Relaxed structures from a DFT study of these cases:
- an O vacancy near the interface of amorphous SiO2 on amorphous InGaZnO4 (model 2)
- an O vacancy with added NH near the interface of amorphous SiO2 on amorphous InGaZnO4 (model 2)

They can include metastable forms and reference structures, such as a clean host or a free molecule. Learned potentials proposed many of the starting structures, and made any amorphous part.

A periodic cell (Ga20HIn20NO149Si35Zn20, charge +3, net moment 1 μB), relaxed in HSE06:
246
Lattice="11 0 0 0 11 0 0 0 26.7144" pbc="T T T"
O 4.707 3.213 0.002
O 3.482 9.137 0.009
In 8.352 5.817 0.062
Zn 8.991 1.199 0.189
O 6.945 1.506 0.171
Zn 10.704 3.562 0.601
O 7.187 4.007 0.576
O 6.639 6.941 0.694
Zn 5.832 0.16 0.836
O 6.764 9.498 0.878
O 9.726 10.578 0.936
Ga 2.527 10.554 1.05
Zn 2.706 7.634 1.153
O 9.756 7.857 1.255
Zn 2.342 2.595 1.724
O 3.941 6.321 1.741
O 4.214 0.039 1.758
O 9.527 2.441 1.79
O 1.495 9.185 1.794
O 0.993 4.109 2.031
O 1.613 0.875 2.134
O 9.05 5.389 2.061
In 8.494 9.25 2.166
Zn 10.723 6.594 2.289
Zn 10.559 0.754 2.374
In 7.897 3.496 2.558
In 5.727 6.701 2.571
O 1.461 6.853 3.008
O 3.448 3.352 3.065
In 2.821 5.292 3.177
O 6.614 2.085 3.381
O 7.448 7.701 3.407
Ga 4.556 10.298 3.429
O 8.952 10.809 3.482
Ga 1.679 8.616 3.599
O 6.756 5.135 3.653
In 0.055 3.587 3.783
Ga 8.487 6.06 3.774
O 3.563 8.781 3.753
O 6.339 10.241 3.804
Zn 4.817 2.428 4.021
Zn 1.913 0.807 4.174
Ga 7.423 0.689 4.275
O 0.17 1.633 4.267
O 9.154 4.099 4.364
O 10.031 6.814 4.397
O 3.845 0.65 4.472
O 4.426 6.271 4.476
O 0.95 9.994 4.622
Zn 10.082 0.094 5.112
O 1.518 4.653 5.11
Zn 6.894 8.729 5.087
Ga 5.754 5.187 5.321
Ga 3.738 7.719 5.497
O 8.575 1.337 5.602
O 4.603 3.673 5.643
O 1.832 7.782 5.608
In 0.285 6.36 5.975
O 5.019 9.025 6.019
Ga 2.783 3.624 6.101
O 6.682 6.814 6.136
O 8.316 9.6 6.102
O 6.095 1.034 6.347
O 2.401 1.814 6.336
In 8.943 3.25 6.316
O 7.051 4.308 6.443
In 4.276 0.087 6.473
Ga 1.134 9.488 6.455
O 10.975 10.954 6.908
O 9.586 5.38 7.006
Zn 7.784 0.429 7.219
Zn 6.073 2.774 7.24
O 3.993 6.697 7.178
Ga 0.84 1.509 7.323
O 10.799 3.007 7.273
Ga 7.809 5.9 7.268
O 2.7 9.909 7.311
Zn 5.598 7.789 7.503
O 10.94 8.35 7.494
Ga 9.161 8.94 7.532
O 2.79 4.072 7.893
O 8.024 2.348 8.15
O 1.062 6.116 8.265
Zn 10.863 4.561 8.37
Ga 2.932 5.864 8.378
O 8.4 7.486 8.397
O 4.385 0.618 8.599
O 8.463 10.234 8.743
Zn 3.27 2.372 8.788
O 1.516 1.511 9.043
O 5.348 3.113 9.044
O 7.118 5.498 9.004
O 5.509 8.781 9.087
Ga 0.682 7.815 9.236
In 3.608 9.678 9.155
O 2.615 7.741 9.667
Ga 8.574 2.766 9.824
Ga 5.718 4.714 9.831
Ga 8.685 6.277 9.838
Zn 9.95 10.742 9.921
O 9.493 4.506 10.007
O 3.943 5.451 10.06
O 0.485 9.546 10.067
In 7.21 9.125 10.154
In 5.342 1.305 10.309
O 9.947 1.654 10.347
Ga 0.715 2.162 10.528
O 10.474 6.996 10.466
O 3.572 2.387 10.926
O 1.266 3.904 10.948
O 7.268 2.166 11.089
O 3.527 10.572 11.055
O 7.94 7.317 11.2
Ga 3.126 4.19 11.335
Zn 10.975 5.244 11.32
Ga 3.521 7.135 11.251
O 6.185 10.629 11.347
O 8.844 9.914 11.458
O 6.238 4.841 11.598
In 1.578 10.156 11.711
O 5.205 7.75 11.833
O 1.097 1.197 12.017
O 2.701 5.808 12.347
In 9.635 8.182 12.313
In 7.778 0.542 12.411
O 2.727 8.437 12.424
In 4.586 9.614 12.596
Zn 6.086 3.303 12.656
In 6.668 6.514 12.726
O 4.078 3.632 12.977
O 10.817 6.366 12.99
In 2.694 1.869 13.122
O 0.332 9.168 13.323
Zn 1.528 7.304 13.441
O 9.254 3.884 13.517
O 6.346 1.739 13.647
H 10.456 5.942 13.774
O 2.296 10.848 13.831
N 8.072 4.575 13.936
O 8.282 7.42 13.856
O 8.565 0.011 14.157
In 3.466 5.131 14.27
O 5.359 10.425 14.254
O 5.336 6.281 14.413
Si 1.073 10.068 14.548
O 2.159 3.24 14.708
Si 5.578 0.893 14.819
O 4.101 1.62 15.064
O 10.968 0.001 15.237
Si 9.034 3.841 15.178
O 2.224 6.57 15.163
Si 9.409 10.573 15.419
Si 8.257 7.807 15.452
O 1.616 9.027 15.646
O 9.34 8.963 15.643
O 4.135 8.239 15.742
O 8.415 2.559 15.801
Si 5.399 7.247 15.752
O 6.714 8.159 15.774
Si 3.159 2.704 15.862
O 10.086 4.646 16.067
Si 2.607 7.859 16.122
O 6.346 1.02 16.235
O 4.104 4.04 16.172
O 8.607 6.61 16.465
O 8.827 0.208 16.785
Si 7.796 1.423 16.818
O 5.292 6.229 16.999
O 2.448 2.124 17.129
Si 9.481 5.572 17.33
Si 4.835 4.765 17.481
O 2.499 7.609 17.684
O 6.09 3.894 17.902
O 8.559 4.584 18.174
O 0.461 0.876 18.315
O 7.765 2.042 18.289
O 10.545 6.286 18.267
Si 1.749 1.851 18.557
O 3.735 4.809 18.622
Si 7.442 3.56 18.733
O 1.277 3.245 19.212
Si 2.593 7.959 19.27
O 9.851 9.782 19.309
O 2.874 1.111 19.451
O 3.044 9.476 19.523
Si 10.759 0.113 19.574
Si 10.879 6.616 19.849
O 1.156 7.586 19.877
O 3.67 7.019 19.991
Si 3.824 5.431 20.134
O 7.332 3.685 20.308
O 9.839 1.182 20.376
Si 2.595 10.79 20.359
O 9.705 7.474 20.549
O 1.001 10.699 20.537
O 0.137 5.188 20.57
Si 1.241 3.998 20.653
O 5.279 5.207 20.708
Si 9.286 9.036 20.674
O 2.665 4.703 20.967
O 7.695 9.099 20.992
Si 6.434 4.392 21.46
Si 9.357 0.643 21.834
O 0.994 2.859 21.766
O 3.284 10.96 21.783
O 7.742 0.582 21.935
O 9.842 10.049 21.864
O 5.602 9.95 22.244
Si 7.194 10.061 22.227
O 5.735 3.224 22.308
O 7.286 5.438 22.294
Si 4.364 10.701 22.943
O 10.017 1.581 22.958
Si 0.451 2.305 23.179
O 9.583 5.027 23.412
O 8.736 7.425 23.35
Si 8.214 5.896 23.529
O 4.912 1.07 23.599
Si 5.253 2.633 23.704
O 7.785 9.756 23.71
O 1.361 1.262 24.038
O 3.719 9.814 24.119
O 3.883 3.356 24.229
O 0.461 3.532 24.209
O 0.909 6.044 24.283
Si 8.816 8.683 24.362
Si 10.747 4.934 24.496
O 6.416 2.921 24.801
O 3.229 7.307 24.792
O 10.26 9.174 24.804
O 7.51 5.663 24.931
Si 3.952 8.689 25.245
Si 2.034 6.39 25.385
O 5.551 8.445 25.385
Si 1.16 1.314 25.654
Si 3.412 3.549 25.752
O 8.12 8.204 25.779
O 2.701 4.979 25.952
O 10.2 4.953 26.045
O 10.747 1.89 26.184
O 2.336 2.387 26.293
O 1.464 10.85 26.259
Si 6.318 2.966 26.414
Si 6.682 8.284 26.497
O 1.304 7.197 26.583
In 10.983 9.067 26.711

A periodic cell (Ga20HIn20NO149Si35Zn20, charge +2), relaxed in HSE06:
246
Lattice="11 0 0 0 11 0 0 0 26.7144" pbc="T T T"
O 4.717 3.204 -0.003
O 3.482 9.116 0.027
In 10.986 9.065 0.011
In 8.361 5.802 0.073
Zn 9.004 1.189 0.199
O 6.954 1.494 0.165
Zn 10.712 3.553 0.606
O 7.194 3.992 0.577
O 6.655 6.932 0.704
Zn 5.852 0.154 0.859
O 6.781 9.49 0.886
O 9.739 10.573 0.952
Ga 2.536 10.545 1.065
Zn 2.7 7.613 1.173
O 9.76 7.855 1.267
Zn 2.349 2.584 1.73
O 3.961 6.307 1.738
O 4.23 0.023 1.764
O 9.529 2.428 1.776
O 1.495 9.181 1.804
O 1.006 4.097 2.027
O 1.637 0.865 2.145
O 9.069 5.374 2.06
In 8.502 9.25 2.193
Zn 10.735 6.597 2.303
Zn 10.57 0.752 2.395
In 7.909 3.474 2.567
In 5.743 6.688 2.583
O 1.49 6.852 2.986
O 3.472 3.343 3.053
In 2.844 5.284 3.183
O 6.631 2.06 3.388
O 7.472 7.678 3.419
Ga 4.58 10.278 3.434
O 8.956 10.804 3.503
O 6.775 5.116 3.65
Ga 1.696 8.61 3.614
O 3.583 8.764 3.749
In 0.083 3.595 3.795
Ga 8.512 6.036 3.781
O 6.365 10.214 3.798
Zn 4.832 2.412 4.015
Zn 1.938 0.82 4.215
O 0.175 1.631 4.24
Ga 7.414 0.677 4.339
O 9.171 4.089 4.358
O 10.068 6.785 4.394
O 3.883 0.629 4.482
O 4.454 6.259 4.471
O 0.974 9.996 4.632
Zn 10.108 0.081 5.116
O 1.549 4.657 5.09
Zn 6.924 8.709 5.101
Ga 5.778 5.168 5.325
Ga 3.76 7.705 5.499
O 8.624 1.332 5.612
O 4.625 3.657 5.627
O 1.854 7.78 5.595
In 0.306 6.365 6.006
O 5.052 9.003 6.015
Ga 2.803 3.613 6.088
O 6.705 6.79 6.142
O 8.352 9.579 6.107
O 6.165 0.997 6.289
O 2.39 1.806 6.263
In 8.985 3.246 6.32
O 7.08 4.287 6.432
In 4.335 0.058 6.482
Ga 1.161 9.492 6.47
O 0.007 10.958 6.912
O 9.608 5.367 7.001
Zn 7.853 0.425 7.245
Zn 6.127 2.737 7.224
O 4.011 6.678 7.161
Ga 0.877 1.511 7.325
O 10.847 3.016 7.261
Ga 7.83 5.877 7.283
O 2.74 9.901 7.31
Zn 5.616 7.761 7.511
O 10.968 8.346 7.497
Ga 9.18 8.918 7.551
O 2.804 4.059 7.869
O 8.073 2.332 8.13
O 1.088 6.114 8.233
Zn 10.893 4.554 8.389
Ga 2.954 5.849 8.375
O 8.425 7.459 8.402
O 4.461 0.604 8.592
Zn 3.338 2.388 8.801
O 8.486 10.208 8.757
O 1.59 1.505 9.021
O 5.374 3.1 8.989
O 7.152 5.463 9.01
O 5.538 8.757 9.085
In 3.647 9.683 9.168
Ga 0.718 7.806 9.255
O 2.646 7.739 9.66
Ga 8.629 2.74 9.814
Ga 5.728 4.683 9.822
Ga 8.717 6.254 9.853
Zn 9.973 10.716 9.947
O 9.534 4.483 9.988
O 3.941 5.445 10.026
O 0.522 9.539 10.075
In 7.223 9.084 10.191
In 5.386 1.333 10.347
O 10.025 1.638 10.295
Ga 0.787 2.151 10.513
O 10.507 6.969 10.459
O 3.614 2.409 10.883
O 1.299 3.9 10.94
O 7.33 2.125 11.027
O 3.562 10.565 11.061
Ga 3.575 7.116 11.246
O 7.974 7.27 11.227
O 6.207 10.604 11.341
Ga 3.174 4.183 11.352
Zn 10.975 5.205 11.359
O 8.863 9.895 11.468
O 6.104 4.811 11.581
In 1.619 10.142 11.726
O 5.264 7.719 11.835
O 1.155 1.191 12.007
O 2.723 5.804 12.336
In 7.788 0.564 12.386
In 9.639 8.166 12.35
O 2.759 8.419 12.415
In 4.636 9.581 12.589
In 6.727 6.42 12.785
Zn 6.2 3.446 12.933
O 4.04 3.602 13.022
O 10.821 6.348 12.999
In 2.698 1.867 13.177
O 0.348 9.154 13.33
O 9.013 4.019 13.371
Zn 1.534 7.295 13.417
O 6.218 1.641 13.535
H 10.441 5.901 13.766
O 2.303 10.826 13.843
N 7.592 4.635 13.887
O 8.299 7.526 13.899
O 8.583 0.134 14.143
In 3.433 5.134 14.279
O 5.299 10.37 14.303
O 5.241 6.333 14.417
Si 1.068 10.065 14.555
Si 5.545 0.858 14.797
O 2.128 3.233 14.761
Si 8.742 4.016 14.985
O 4.084 1.616 15.09
O 10.986 0.046 15.206
O 2.183 6.579 15.165
Si 9.415 10.69 15.409
Si 8.203 7.927 15.481
Si 5.336 7.298 15.743
O 6.635 8.231 15.735
O 1.55 9.034 15.693
O 9.267 9.101 15.691
O 8.28 2.725 15.756
O 4.066 8.282 15.774
Si 3.156 2.707 15.889
O 9.824 4.83 15.877
Si 2.551 7.861 16.134
O 6.352 1.026 16.189
O 4.083 4.059 16.19
O 8.508 6.812 16.599
O 8.885 0.4 16.753
Si 7.775 1.546 16.755
O 5.247 6.282 17.003
O 2.486 2.109 17.172
Si 9.393 5.648 17.26
Si 4.798 4.819 17.485
O 2.458 7.58 17.696
O 6.051 3.962 17.926
O 8.528 4.65 18.16
O 10.545 6.256 18.195
O 0.471 0.859 18.321
O 7.719 2.109 18.255
Si 1.751 1.839 18.575
O 3.701 4.847 18.635
Si 7.421 3.622 18.714
O 1.264 3.233 19.213
Si 2.546 7.948 19.273
O 9.83 9.779 19.289
O 2.859 1.107 19.5
O 2.997 9.469 19.518
Si 10.743 0.104 19.565
Si 10.835 6.593 19.78
O 1.103 7.576 19.866
O 3.62 7.032 20.03
Si 3.786 5.443 20.153
O 7.321 3.734 20.296
O 9.818 1.168 20.37
Si 2.564 10.772 20.377
O 0.095 5.177 20.533
O 9.65 7.45 20.478
Si 1.205 3.996 20.644
Si 9.257 9.015 20.64
O 0.97 10.691 20.553
O 5.236 5.217 20.747
O 2.624 4.705 20.976
O 7.669 9.085 20.979
Si 6.42 4.408 21.459
Si 9.346 0.617 21.826
O 0.959 2.859 21.761
O 9.816 10.017 21.843
O 3.258 10.912 21.805
O 7.731 0.565 21.936
Si 7.186 10.043 22.224
O 5.749 3.219 22.305
O 7.269 5.45 22.307
O 5.593 9.934 22.254
O 10.014 1.543 22.957
Si 4.355 10.685 22.952
Si 0.438 2.287 23.175
O 9.58 5.016 23.411
O 8.752 7.416 23.354
Si 8.214 5.892 23.534
O 4.902 1.068 23.581
Si 5.26 2.628 23.697
O 7.782 9.737 23.706
O 1.363 1.253 24.033
O 3.73 9.813 24.149
O 3.894 3.356 24.226
O 0.448 3.515 24.206
O 0.913 6.027 24.285
Si 8.822 8.677 24.365
Si 10.745 4.921 24.495
O 6.423 2.905 24.798
O 3.23 7.301 24.795
O 10.261 9.177 24.812
O 7.518 5.659 24.939
Si 3.956 8.677 25.265
Si 2.035 6.381 25.388
O 5.555 8.429 25.402
Si 1.17 1.304 25.653
Si 3.421 3.541 25.75
O 8.127 8.196 25.779
O 10.203 4.94 26.044
O 2.708 4.971 25.951
O 10.758 1.879 26.183
O 2.346 2.378 26.284
O 1.48 10.842 26.261
Si 6.327 2.954 26.412
Si 6.695 8.275 26.508
O 1.304 7.187 26.584

A periodic cell (Ga20HIn20NO149Si35Zn20, charge +1, net moment 1 μB), relaxed in HSE06:
246
Lattice="11 0 0 0 11 0 0 0 26.7144" pbc="T T T"
In 8.378 5.709 0.017
In 0.035 9.062 0.041
O 3.58 9.081 0.13
Zn 9.03 1.167 0.189
O 6.977 1.429 0.168
O 7.235 3.931 0.534
Zn 10.743 3.522 0.595
O 6.748 6.88 0.71
Zn 5.894 0.092 0.906
O 6.862 9.451 0.885
O 9.781 10.573 0.953
Ga 2.575 10.556 1.085
Zn 2.719 7.609 1.225
O 9.828 7.878 1.318
O 9.533 2.421 1.737
Zn 2.36 2.604 1.722
O 4.011 6.288 1.708
O 4.256 0.056 1.784
O 1.497 9.209 1.797
O 1.008 4.117 2.015
O 9.084 5.363 2.029
O 1.659 0.885 2.138
In 8.562 9.251 2.225
Zn 10.778 6.548 2.274
Zn 10.597 0.775 2.388
In 7.934 3.47 2.56
In 5.778 6.694 2.566
O 1.534 6.869 2.945
O 3.49 3.361 3.028
In 2.886 5.303 3.182
O 6.635 2.072 3.366
O 7.499 7.686 3.421
Ga 4.579 10.304 3.462
O 8.967 10.843 3.493
O 6.792 5.123 3.629
Ga 1.665 8.633 3.612
O 3.561 8.796 3.716
In 0.111 3.649 3.81
Ga 8.536 6.037 3.758
O 6.376 10.235 3.759
Zn 4.842 2.431 4.01
Zn 1.94 0.864 4.223
O 0.177 1.677 4.21
Ga 7.416 0.696 4.328
O 9.18 4.104 4.344
O 4.461 6.303 4.427
O 10.108 6.758 4.369
O 3.884 0.663 4.49
O 0.95 10.048 4.601
Zn 10.107 0.15 5.108
O 1.566 4.701 5.073
Zn 6.9 8.727 5.087
Ga 5.771 5.203 5.298
O 1.819 7.837 5.545
Ga 3.742 7.761 5.45
O 8.614 1.38 5.596
O 4.62 3.7 5.59
In 0.294 6.397 6.037
O 5.034 9.069 5.964
Ga 2.809 3.659 6.08
O 6.65 6.812 6.117
O 8.325 9.629 6.063
O 2.369 1.861 6.228
O 6.145 1.042 6.274
In 8.99 3.291 6.325
O 7.069 4.311 6.401
Ga 1.129 9.543 6.441
In 4.317 0.12 6.508
O 0.003 0.021 6.892
O 9.559 5.398 7.026
O 3.964 6.761 7.075
Zn 7.829 0.462 7.225
Zn 6.13 2.779 7.236
Ga 0.883 1.562 7.33
O 10.857 3.077 7.267
Ga 7.755 5.889 7.279
O 2.707 9.96 7.281
O 10.907 8.392 7.443
Zn 5.561 7.818 7.487
Ga 9.106 8.937 7.518
O 2.861 4.136 7.844
O 8.04 2.348 8.095
O 1.083 6.152 8.151
Ga 2.97 5.936 8.342
O 8.284 7.501 8.323
Zn 10.876 4.604 8.439
O 4.413 0.706 8.612
O 8.407 10.22 8.73
Zn 3.333 2.531 8.846
O 1.625 1.546 9.011
O 5.487 3.149 9.025
O 7.067 5.479 9.026
O 5.44 8.864 9.027
Ga 0.641 7.86 9.201
In 3.548 9.795 9.175
O 2.533 7.842 9.612
Ga 8.589 2.771 9.77
Ga 8.621 6.297 9.783
Ga 5.621 4.743 9.915
O 4.042 5.736 9.896
O 9.426 4.497 9.984
Zn 9.866 10.7 9.964
O 9.965 1.62 10.102
O 0.416 9.558 10.08
In 7.102 9.157 10.157
O 10.366 6.981 10.254
In 5.338 1.463 10.388
Ga 0.685 2.126 10.449
O 3.734 2.73 10.815
O 1.101 3.933 10.753
O 7.416 2.21 11.145
O 7.83 7.308 11.148
O 3.39 10.635 11.057
Ga 3.485 7.166 11.156
Zn 10.834 5.251 11.348
O 6.092 10.721 11.291
O 8.736 9.864 11.476
Ga 2.776 4.019 11.609
O 6.065 4.813 11.745
O 5.119 7.932 11.774
In 1.472 10.167 11.772
O 0.923 1.168 11.953
O 2.86 5.782 12.282
In 9.552 8.068 12.3
O 2.609 8.409 12.416
In 7.657 0.458 12.474
In 6.447 6.629 12.643
In 4.403 9.731 12.617
Zn 7.026 3.446 12.729
O 10.668 6.372 12.855
Zn 1.354 7.155 13.31
O 0.163 9.117 13.327
O 2.699 3.444 13.354
O 6.291 1.849 13.558
H 8.917 5.23 13.553
In 1.284 1.927 13.846
N 8.46 4.351 13.822
O 8.079 7.334 13.823
O 10.406 2.815 13.915
O 1.996 10.851 13.925
O 5.349 10.521 14.175
O 8.369 10.851 14.216
In 3.379 5.083 14.323
O 5.217 6.221 14.395
Si 0.854 9.935 14.588
Si 5.529 1.011 14.746
Si 9.496 3.499 15.007
O 4.094 1.672 15.115
O 2.115 6.524 15.099
O 10.767 10.886 15.293
Si 8.126 7.659 15.43
Si 9.212 10.444 15.484
O 4.002 8.248 15.605
O 1.68 2.604 15.714
Si 5.246 7.227 15.712
O 9.181 8.832 15.694
O 1.426 8.931 15.695
O 8.477 2.557 15.806
O 6.601 8.061 15.806
Si 2.496 7.803 16.045
O 6.34 1.085 16.145
O 10.188 4.525 16.06
Si 3.179 2.474 16.164
O 3.904 4.024 16.218
O 8.507 6.409 16.355
O 8.691 0.138 16.839
Si 7.774 1.454 16.765
O 5.013 6.261 16.976
Si 9.492 5.445 17.209
Si 4.773 4.743 17.445
O 6.168 4.005 17.617
O 2.489 7.544 17.613
O 3.198 1.9 17.652
O 10.5 6.294 18.137
O 8.639 4.533 18.211
O 7.673 2.05 18.256
O 0.77 0.795 18.425
Si 7.398 3.596 18.6
Si 2.058 1.763 18.789
O 3.929 4.684 18.788
O 1.467 3.197 19.239
Si 2.57 7.922 19.181
O 9.918 9.775 19.28
O 2.991 9.452 19.448
Si 10.886 0.06 19.586
Si 10.848 6.57 19.712
O 1.146 7.516 19.794
O 3.68 7.029 19.903
O 2.934 1.074 19.962
O 7.087 3.779 20.145
Si 3.846 5.469 20.212
O 9.948 1.144 20.36
O 0.105 5.131 20.428
O 9.708 7.444 20.467
Si 2.59 10.603 20.524
Si 1.264 4.009 20.627
Si 9.322 9.01 20.623
O 0.996 10.533 20.65
O 2.622 4.805 21.008
O 5.207 5.385 21.016
O 7.732 9.082 20.969
Si 6.432 4.455 21.449
Si 9.428 0.61 21.809
O 1.002 2.895 21.767
O 9.854 10 21.849
O 7.811 0.56 21.928
O 3.239 10.465 21.961
O 7.464 5.402 22.199
Si 7.285 10.032 22.236
O 5.832 3.249 22.318
O 5.696 9.901 22.325
O 10.08 1.545 22.944
Si 4.428 10.601 23.016
Si 0.503 2.292 23.172
O 8.838 7.399 23.339
O 4.857 1.095 23.424
O 9.702 5.009 23.386
Si 8.323 5.862 23.478
Si 5.283 2.617 23.663
O 7.884 9.725 23.72
O 1.42 1.24 24.019
O 3.939 3.364 24.221
O 0.534 3.501 24.228
O 0.998 6.023 24.296
Si 8.912 8.646 24.367
O 3.911 9.884 24.351
Si 10.837 4.913 24.497
O 6.441 2.799 24.787
O 3.28 7.331 24.828
O 10.346 9.146 24.827
O 7.581 5.595 24.855
Si 2.102 6.387 25.415
O 5.634 8.335 25.444
Si 4.05 8.655 25.367
Si 1.225 1.29 25.641
Si 3.468 3.536 25.747
O 8.214 8.132 25.772
O 10.259 4.926 26.032
O 2.78 4.975 25.962
O 10.804 1.847 26.169
O 2.379 2.386 26.274
O 1.564 10.835 26.251
Si 6.354 2.88 26.4
Si 6.796 8.226 26.525
O 1.35 7.175 26.605
O 4.755 3.171 26.706

A periodic cell (Ga20HIn20NO149Si35Zn20, charge +1, net moment 1 μB), relaxed in HSE06:
246
Lattice="11 0 0 0 11 0 0 0 26.7144" pbc="T T T"
O 6.956 1.413 0.136
In 8.351 5.695 0.051
In 0 9.043 0.068
O 3.535 9.067 0.122
Zn 9.014 1.151 0.203
O 7.227 3.904 0.537
Zn 10.718 3.511 0.61
O 6.73 6.872 0.739
Zn 5.872 0.096 0.907
O 6.815 9.437 0.911
O 9.749 10.557 0.984
Ga 2.549 10.535 1.093
Zn 2.689 7.582 1.22
O 9.788 7.862 1.347
Zn 2.345 2.586 1.72
O 3.985 6.277 1.725
O 4.236 0.028 1.789
O 9.512 2.402 1.758
O 1.473 9.184 1.808
O 0.99 4.088 2.024
O 1.639 0.868 2.147
O 9.059 5.338 2.067
Zn 10.732 6.537 2.321
In 8.515 9.238 2.258
Zn 10.564 0.753 2.417
In 7.909 3.439 2.588
In 5.755 6.663 2.595
O 3.488 3.35 3.012
O 1.502 6.842 2.954
In 2.864 5.283 3.201
O 6.612 2.041 3.394
O 7.475 7.652 3.46
Ga 4.561 10.277 3.465
O 8.929 10.816 3.536
Ga 1.634 8.601 3.627
O 6.772 5.086 3.658
O 3.528 8.778 3.744
In 0.088 3.622 3.816
Ga 8.508 5.998 3.806
O 6.352 10.202 3.784
Zn 4.814 2.418 4.019
Zn 1.917 0.822 4.23
O 0.166 1.65 4.234
Ga 7.368 0.676 4.402
O 9.166 4.06 4.384
O 4.458 6.277 4.438
O 10.076 6.715 4.428
O 3.858 0.64 4.492
O 0.921 10.011 4.619
Zn 10.097 0.112 5.131
O 1.537 4.662 5.097
Zn 6.885 8.696 5.118
Ga 5.757 5.165 5.338
Ga 3.713 7.732 5.458
O 8.62 1.336 5.644
O 4.585 3.674 5.611
O 1.779 7.789 5.565
O 5.027 9.019 5.987
Ga 2.779 3.636 6.117
In 0.258 6.346 6.105
O 8.303 9.56 6.132
O 6.16 0.976 6.247
O 6.656 6.74 6.182
O 2.367 1.829 6.283
In 9.014 3.239 6.378
O 7.064 4.244 6.421
In 4.303 0.082 6.497
Ga 1.099 9.485 6.466
O 10.991 10.973 6.918
O 9.572 5.301 7.114
O 3.935 6.706 7.051
Zn 6.14 2.704 7.247
Zn 7.836 0.381 7.265
Ga 7.761 5.8 7.347
O 2.694 9.912 7.266
Ga 0.889 1.492 7.382
O 10.847 2.996 7.401
Zn 5.539 7.75 7.493
O 10.892 8.348 7.507
Ga 9.076 8.852 7.59
O 2.773 4.128 7.881
O 8.031 2.279 8.123
O 1.039 6.118 8.223
Ga 2.936 5.95 8.356
O 8.318 7.383 8.398
O 4.422 0.624 8.58
Zn 10.951 4.518 8.578
Zn 3.319 2.516 8.839
O 8.362 10.124 8.795
O 5.388 3.086 8.988
O 1.644 1.446 9.068
O 7.177 5.294 9.092
O 5.416 8.719 9.078
In 3.559 9.721 9.15
Ga 0.644 7.815 9.282
O 2.557 7.791 9.58
Ga 8.57 2.705 9.795
O 4.103 5.739 9.822
Ga 5.626 4.668 9.894
Ga 8.72 6.194 9.861
Zn 9.81 10.632 10.015
O 0.416 9.546 10.134
O 9.947 1.554 10.186
O 9.46 4.397 10.177
In 7.043 8.995 10.269
In 5.254 1.364 10.392
O 10.395 7.013 10.426
Ga 0.693 2.014 10.493
O 3.667 2.651 10.828
O 1.049 3.816 10.867
O 3.485 10.61 11.03
O 7.322 2.154 11.085
Ga 3.69 7.1 11.113
O 7.89 7.181 11.194
O 6.075 10.643 11.293
O 8.694 9.809 11.525
Ga 2.763 3.955 11.644
O 5.86 4.755 11.723
In 1.585 10.149 11.728
Zn 10.557 4.555 11.891
O 5.298 7.846 11.863
O 0.878 1.111 12.071
In 9.633 8.06 12.224
O 2.924 5.737 12.251
O 2.739 8.334 12.27
In 7.59 0.434 12.439
Zn 6.882 3.382 12.641
In 4.449 9.662 12.673
In 6.682 6.408 12.755
O 10.786 6.229 12.994
Zn 1.563 7.127 13.197
O 0.306 8.963 13.317
O 2.63 3.44 13.412
O 6.141 1.824 13.473
O 10.355 3.424 13.619
N 8.017 4.675 13.597
O 8.235 7.577 13.812
O 2.331 10.565 13.774
O 8.849 0.641 13.946
In 1.061 2.045 13.861
H 10.544 6.032 13.912
O 5.538 10.471 14.18
In 3.468 5.082 14.277
O 5.265 6.214 14.399
Si 1.087 9.854 14.483
Si 5.575 0.982 14.746
Si 9.214 3.974 14.658
O 0.095 0.043 14.988
O 2.159 6.525 15.068
O 4.133 1.551 15.225
Si 9.47 10.922 15.208
Si 8.18 8.049 15.36
O 9.029 9.399 15.421
O 8.351 2.969 15.558
O 4.029 8.233 15.607
O 1.645 2.493 15.709
O 9.955 4.969 15.743
Si 5.297 7.233 15.694
O 6.606 8.136 15.741
O 1.45 8.932 15.746
O 6.557 1.124 16.039
Si 3.162 2.43 16.148
Si 2.528 7.784 16.058
O 3.879 3.998 16.163
O 8.796 7.087 16.477
O 9.128 0.69 16.574
Si 7.938 1.769 16.567
O 5.099 6.23 16.944
Si 9.441 5.757 17.093
Si 4.67 4.755 17.432
O 2.549 7.515 17.626
O 3.163 1.959 17.671
O 5.957 3.92 17.824
O 8.354 4.907 17.914
O 7.877 2.307 18.078
O 10.58 6.188 18.145
O 0.762 0.79 18.411
Si 7.403 3.77 18.543
O 3.67 4.831 18.662
Si 2.029 1.772 18.801
Si 2.588 7.922 19.196
O 9.887 9.779 19.248
O 1.416 3.188 19.269
O 3.003 9.457 19.438
Si 10.873 0.052 19.566
Si 10.869 6.554 19.712
O 1.145 7.53 19.774
O 2.913 1.076 19.964
O 3.664 7.049 19.998
O 7.345 3.856 20.138
Si 3.808 5.461 20.159
O 9.945 1.137 20.349
O 9.701 7.434 20.419
O 0.13 5.149 20.488
Si 2.579 10.599 20.518
Si 9.308 8.997 20.593
O 0.984 10.507 20.621
Si 1.266 4 20.662
O 5.259 5.253 20.75
O 2.654 4.759 21.028
O 7.72 9.057 20.953
Si 6.489 4.45 21.382
Si 9.414 0.592 21.79
O 0.995 2.885 21.794
O 9.842 9.983 21.821
O 7.796 0.538 21.894
O 3.221 10.462 21.961
O 7.363 5.473 22.231
Si 7.271 10.013 22.217
O 5.868 3.252 22.258
O 5.681 9.883 22.303
O 10.056 1.52 22.936
Si 4.427 10.602 23.002
Si 0.469 2.276 23.185
O 4.874 1.103 23.368
O 9.624 4.988 23.404
O 8.822 7.397 23.366
Si 8.264 5.876 23.505
Si 5.302 2.627 23.613
O 7.867 9.724 23.704
O 1.392 1.232 24.03
O 3.95 3.36 24.179
O 0.471 3.488 24.235
O 0.94 6.01 24.292
Si 8.883 8.653 24.385
O 3.93 9.902 24.356
Si 10.776 4.901 24.503
O 6.449 2.806 24.753
O 3.22 7.354 24.793
O 7.534 5.62 24.89
O 10.315 9.155 24.852
Si 2.064 6.384 25.39
Si 4.016 8.654 25.36
O 5.592 8.297 25.466
Si 1.21 1.284 25.653
Si 3.463 3.532 25.706
O 8.175 8.157 25.788
O 2.775 4.975 25.908
O 10.218 4.913 26.046
O 10.79 1.838 26.19
O 2.373 2.388 26.254
O 1.544 10.829 26.261
Si 6.349 2.873 26.37
Si 6.758 8.215 26.546
O 1.321 7.154 26.599
O 4.751 3.17 26.665
